Relaxed surfaces of Hf4GaC3 (P63/mmc)

Miller indices refer to the conventional cell with roughly a = 3.3 Å, c = 24.6 Å. A slab's termination, or an adsorbate's site, needn't be the most stable one. Unless it was free, the lattice is the bulk crystal's, which may come from another functional.

A (0001) slab (6 C, 2 Ga and 8 Hf atoms), relaxed in r2SCAN with the first 9 atoms held:
16
Lattice="3.2951 0 0 -1.6476 2.8536 0 0 0 37.2349" pbc="T T F"
Hf 0 1.902 12.685
C 1.648 0.951 14.122
Hf 0 0 15.283
Ga 0 1.902 17.506
Hf 0 0 19.729
C 1.648 0.951 20.889
Hf 0 1.902 22.327
C 0 0 23.62
Hf 1.648 0.951 24.914
Hf 0 0 7.517
C 0 1.902 8.647
Hf 1.648 0.951 10.107
C 0 0 11.396
C 0 1.902 26.337
Hf 0 0 27.515
Ga 1.648 0.951 29.693

A (10-10) slab (24 C, 8 Ga and 32 Hf atoms), relaxed in r2SCAN:
64
Lattice="3.2951 0 0 0 24.4582 0 0 0 31.1706" pbc="T T F"
Ga 0 18.344 7.938
Hf 1.648 16.08 8.608
Hf 1.648 20.607 8.608
C 0 14.956 9.473
C 0 21.731 9.473
Ga 1.648 18.344 10.294
Hf 1.648 13.623 10.553
Hf 1.648 23.065 10.553
C 0 12.279 11.331
C 0 24.408 11.331
Hf 0 16.223 11.394
Hf 0 20.465 11.394
Hf 1.648 1.204 12.325
Hf 1.648 11.025 12.325
C 1.648 14.996 12.327
C 1.648 21.691 12.327
C 0 2.681 13.153
C 0 9.548 13.153
Hf 0 13.592 13.284
Hf 0 23.096 13.284
Ga 0 18.344 13.463
Hf 1.648 3.836 14.053
Hf 1.648 8.393 14.053
C 1.648 12.249 14.164
C 1.648 24.438 14.164
Hf 1.648 16.133 14.263
Hf 1.648 20.555 14.263
Ga 0 6.115 15.048
Hf 0 1.286 15.089
Hf 0 10.943 15.089
C 0 14.953 15.186
C 0 21.735 15.186
C 1.648 2.724 15.985
C 1.648 9.505 15.985
Hf 1.648 13.515 16.081
Ga 1.648 18.344 16.123
Hf 1.648 23.172 16.081
Hf 0 3.903 16.907
Hf 0 8.326 16.907
C 0 0.02 17.007
C 0 12.209 17.007
Hf 0 16.065 17.118
Hf 0 20.622 17.118
Ga 1.648 6.115 17.707
Hf 1.648 1.363 17.886
Hf 1.648 10.867 17.886
C 1.648 14.91 18.017
C 1.648 21.777 18.017
C 0 2.767 18.844
C 0 9.462 18.844
Hf 0 13.433 18.846
Hf 0 23.254 18.846
C 1.648 0.05 19.84
Hf 1.648 3.994 19.777
Hf 1.648 8.236 19.777
C 1.648 12.179 19.84
Hf 0 1.393 20.618
Hf 0 10.836 20.618
Ga 0 6.115 20.877
C 1.648 2.727 21.698
C 1.648 9.502 21.698
Hf 0 3.851 22.563
Hf 0 8.378 22.563
Ga 1.648 6.115 23.233

A (10-11) slab (24 C, 8 Ga and 32 Hf atoms), relaxed in r2SCAN with the first 42 atoms held:
64
Lattice="3.2951 0 0 1.6476 24.6241 0 0 0 31.2764" pbc="T T F"
Hf 1.648 0.513 11.88
Ga 1.648 17.669 11.966
C 3.295 11.485 12.203
Hf 1.648 22.457 12.525
Hf 3.295 15.35 12.654
C 3.295 1.831 12.991
Hf 1.648 10.09 12.997
Hf 3.295 19.767 13.169
C 1.648 14.088 13.464
C 3.295 23.632 13.62
C 3.295 8.552 13.776
Hf 1.648 2.873 14.071
Hf 3.295 12.55 14.242
C 1.648 20.809 14.248
Hf 1.648 7.29 14.586
Hf 3.295 0.183 14.715
Ga 3.295 17.338 14.801
C 1.648 11.155 15.037
Ga 3.295 4.971 15.273
Hf 3.295 22.127 15.359
Hf 1.648 15.02 15.488
C 1.648 1.5 15.826
Hf 3.295 9.759 15.832
Hf 1.648 19.436 16.003
C 3.295 13.757 16.298
C 1.648 23.301 16.454
C 1.648 8.221 16.61
Hf 3.295 2.542 16.905
Hf 1.648 12.219 17.077
C 3.295 20.478 17.082
Hf 3.295 6.959 17.42
Hf 3.295 24.476 17.549
Ga 1.648 17.007 17.635
C 3.295 10.824 17.871
Ga 1.648 4.64 18.108
Hf 1.648 21.796 18.194
Hf 3.295 14.689 18.322
C 3.295 1.169 18.66
Hf 1.648 9.429 18.666
C 1.648 13.426 19.133
C 3.295 22.971 19.289
C 3.295 7.891 19.445
Hf 3.295 20.416 7.767
C 1.648 21.526 8.528
Ga 3.295 17.907 9.255
Hf 3.295 22.738 9.819
Hf 1.648 15.645 9.917
Hf 1.648 20.069 10.367
C 3.295 14.384 10.602
C 1.648 24.005 10.747
C 3.295 21.188 11.432
Hf 1.648 12.913 11.539
Hf 1.648 2.263 19.743
Hf 3.295 11.883 19.828
Hf 1.648 6.589 20.251
Hf 1.648 24.214 20.253
C 1.648 10.519 20.711
Ga 3.295 4.308 21.019
Hf 3.295 9.091 21.355
C 1.648 0.779 21.499
C 1.648 7.636 22.296
Hf 3.295 1.835 22.459
Hf 3.295 6.391 22.99
Ga 1.648 4.039 23.349

A (10-12) slab (24 C, 8 Ga and 32 Hf atoms), relaxed in r2SCAN with the first 40 atoms held:
64
Lattice="3.2951 0 0 0 25.1153 0 0 0 30.6634" pbc="T T F"
Hf 1.648 9.136 11.796
Hf 0 14.402 12.048
C 0 7.52 12.395
Hf 0 24.214 12.384
C 1.648 13.056 12.71
Hf 1.648 21.478 12.722
Hf 1.648 6.174 13.058
Hf 0 18.732 13.058
Hf 0 11.44 13.31
Ga 0 3.793 13.479
C 1.648 0.282 13.637
C 1.648 9.964 13.942
C 0 22.521 13.942
C 1.648 19.646 14.248
Ga 0 16.134 14.405
Hf 0 8.488 14.575
Hf 0 1.196 14.826
Hf 1.648 13.753 14.826
C 1.648 6.872 15.174
Hf 1.648 23.565 15.163
C 0 12.407 15.489
Hf 0 20.829 15.501
Hf 0 5.526 15.837
Hf 1.648 18.083 15.837
Hf 1.648 10.791 16.089
Ga 1.648 3.145 16.258
C 0 24.749 16.416
C 0 9.315 16.721
C 1.648 21.873 16.721
C 0 18.997 17.027
Ga 1.648 15.486 17.184
Hf 1.648 7.839 17.354
Hf 1.648 0.547 17.605
Hf 0 13.105 17.605
Hf 0 22.917 17.942
C 0 6.223 17.953
C 1.648 11.759 18.268
Hf 1.648 20.181 18.28
Hf 1.648 4.877 18.616
Hf 0 10.143 18.868
Hf 0 19.994 7.758
C 1.648 21.012 8.638
Ga 0 17.327 8.949
Hf 1.648 14.989 9.344
C 0 13.667 9.895
Hf 0 22.069 10.063
Hf 1.648 19.362 10.301
Hf 1.648 12.094 10.655
C 0 10.591 11.112
C 1.648 23.215 11.13
Ga 1.648 16.8 11.538
C 0 20.344 11.491
Ga 0 2.479 19.125
C 1.648 24.051 19.173
C 0 21.179 19.534
C 1.648 8.688 19.551
Hf 0 7.185 20.008
Hf 0 25.032 20.363
Hf 1.648 22.326 20.6
C 1.648 5.612 20.769
Hf 0 4.29 21.319
Ga 1.648 1.952 21.714
C 0 23.382 22.026
Hf 1.648 24.4 22.905
